Relaxed crystal structures

KAlP2 (C2221), relaxed in HSE06:
{"group": "C222_1", "cell": {"a": 14.538, "b": 5.185, "c": 5.245}, "sites": [["K", "4b", 0, 0.2747, 0.25], ["Al", "4a", 0.2493, 0, 0], ["P", "8c", 0.1592, 0.1522, 0.6522]]}

KAlP2 (P212121), relaxed in HSE06:
{"group": "P2_12_12_1", "cell": {"a": 5.261, "b": 5.254, "c": 14.619}, "sites": [["K", "4a", 0.261, 0.1427, 0.2071], ["Al", "4a", 0.1196, 0.5038, 0.9999], ["P", "4a", 0.0311, 0.352, 0.5896], ["P", "4a", 0.2688, 0.1505, 0.9119]]}

NaAlP2 (P212121), relaxed in HSE06:
{"group": "P2_12_12_1", "cell": {"a": 5.161, "b": 5.132, "c": 13.691}, "sites": [["Na", "4a", 0.281, 0.1334, 0.2056], ["Al", "4a", 0.1692, 0.5029, -0.0006], ["P", "4a", -0.0155, 0.35, 0.599], ["P", "4a", 0.3239, 0.154, 0.9021]]}

KGaP2 (P212121), relaxed in HSE06:
{"group": "P2_12_12_1", "cell": {"a": 5.25, "b": 5.242, "c": 14.681}, "sites": [["K", "4a", 0.2636, 0.1366, 0.2042], ["Ga", "4a", 0.1286, 0.5025, -0.0001], ["P", "4a", 0.0216, 0.3522, 0.5899], ["P", "4a", 0.2767, 0.1489, 0.9107]]}

KInP2 (P212121), relaxed in HSE06:
{"group": "P2_12_12_1", "cell": {"a": 5.509, "b": 5.491, "c": 15.061}, "sites": [["K", "4a", 0.2697, 0.1269, 0.2011], ["In", "4a", 0.1442, 0.5035, -0.0002], ["P", "4a", -0.0003, 0.3598, 0.5983], ["P", "4a", 0.286, 0.143, 0.9022]]}

KNaP2 (P212121), relaxed in r2SCAN:
{"group": "P2_12_12_1", "cell": {"a": 6.573, "b": 5.778, "c": 10.641}, "sites": [["Na", "4a", 0.381, 0.8883, 0.0569], ["K", "4a", 0.1169, 0.6349, 0.3474], ["P", "4a", 0.335, 0.1201, 0.3019], ["P", "4a", 0.4136, 0.3739, 0.1498]]}

KTaP2 (I-42d), relaxed in r2SCAN:
{"group": "I-42d", "cell": {"a": 6.95, "c": 10.231}, "sites": [["Ta", "4a", 0, 0, 0], ["K", "4b", 0, 0, 0.5], ["P", "8d", 0.138, 0.25, 0.125]]}

RbAlP2 (P212121), relaxed in r2SCAN:
{"group": "P2_12_12_1", "cell": {"a": 5.299, "b": 5.313, "c": 14.967}, "sites": [["Rb", "4a", 0.2423, 0.1491, 0.2113], ["Al", "4a", 0.0915, 0.5045, 0], ["P", "4a", 0.0579, 0.3522, 0.5866], ["P", "4a", 0.2392, 0.1499, 0.9162]]}

MgSnP2 (Pna21), relaxed in HSE06:
{"group": "Pna2_1", "cell": {"a": 7.11, "b": 8.329, "c": 6.748}, "sites": [["Mg", "4a", 0.0877, 0.6232, 0], ["Sn", "4a", 0.0777, 0.1261, 0.0016], ["P", "4a", 0.0752, 0.124, 0.375], ["P", "4a", 0.0884, 0.6267, 0.379]]}
